Relaxed crystal structures

BaSrCeSnO6 (F-43m), relaxed in r2SCAN:
{"group": "F-43m", "cell": {"a": 8.519}, "sites": [["Ba", "4a", 0, 0, 0], ["Sr", "4b", 0.5, 0.5, 0.5], ["Ce", "4c", 0.25, 0.25, 0.25], ["Sn", "4d", 0.75, 0.75, 0.75], ["O", "24g", 0.509, 0.25, 0.25]]}

Ba2SrWO6 (R-3), relaxed in r2SCAN:
{"group": "R-3", "cell": {"a": 6.124, "c": 14.634}, "sites": [["W", "3a", 0, 0, 0], ["Sr", "3b", 0, 0, 0.5], ["Ba", "6c", 0, 0, 0.2475], ["O", "18f", 0.2054, 0.289, 0.0759]]}

Sr2LuTaO6 (R-3), relaxed in r2SCAN:
{"group": "R-3", "cell": {"a": 5.827, "c": 14.101}, "sites": [["Ta", "3a", 0, 0, 0], ["Lu", "3b", 0, 0, 0.5], ["Sr", "6c", 0, 0, 0.2478], ["O", "18f", 0.2247, 0.3144, 0.0806]]}

RaSrLuTaO6 (R3), relaxed in r2SCAN:
{"group": "R3", "cell": {"a": 5.912, "c": 14.445}, "sites": [["Ta", "3a", 0, 0, 0], ["Lu", "3a", 0, 0, 0.5004], ["Sr", "3a", 0, 0, 0.2483], ["Ra", "3a", 0, 0, 0.75], ["O", "9b", 0.1827, 0.3159, 0.0802], ["O", "9b", 0.7907, 0.6846, 0.9207]]}

RaSrLuTaO6 (I-4), relaxed in r2SCAN:
{"group": "I-4", "cell": {"a": 5.88, "c": 8.417}, "sites": [["Ra", "2a", 0, 0, 0], ["Sr", "2b", 0, 0, 0.5], ["Ta", "2c", 0, 0.5, 0.25], ["Lu", "2d", 0, 0.5, 0.75], ["O", "4f", 0, 0.5, 0.4878], ["O", "8g", 0.2724, 0.2977, 0.237]]}

SrThO3 (R3c), relaxed in r2SCAN:
{"group": "R3c", "cell": {"a": 6.211, "c": 15.581}, "sites": [["Th", "6a", 0, 0, 0], ["Sr", "6a", 0, 0, 0.2749], ["O", "18b", 0.0698, 0.3598, 0.0686]]}

SrAc2ThO6 (P-3m1), relaxed in r2SCAN:
{"group": "P-3m1", "cell": {"a": 3.982, "c": 12.511}, "sites": [["Th", "1a", 0, 0, 0], ["Sr", "1b", 0, 0, 0.5], ["Ac", "2d", "1/3", "2/3", 0.2604], ["O", "2d", "1/3", "2/3", 0.0621], ["O", "2c", 0, 0, 0.1982], ["O", "2d", "1/3", "2/3", 0.6107]]}

SrLu2ThO6 (P-3m1), relaxed in r2SCAN:
{"group": "P-3m1", "cell": {"a": 3.725, "c": 11.891}, "sites": [["Th", "1a", 0, 0, 0], ["Sr", "1b", 0, 0, 0.5], ["Lu", "2d", "1/3", "2/3", 0.2608], ["O", "2d", "1/3", "2/3", 0.0742], ["O", "2c", 0, 0, 0.214], ["O", "2d", "1/3", "2/3", 0.6201]]}

BaSrLuTaO6 (I-4), relaxed in r2SCAN:
{"group": "I-4", "cell": {"a": 5.834, "c": 8.382}, "sites": [["Ba", "2a", 0, 0, 0], ["Sr", "2b", 0, 0, 0.5], ["Ta", "2c", 0, 0.5, 0.25], ["Lu", "2d", 0, 0.5, 0.75], ["O", "4f", 0, 0.5, 0.4882], ["O", "8g", 0.2808, 0.3058, 0.2397]]}
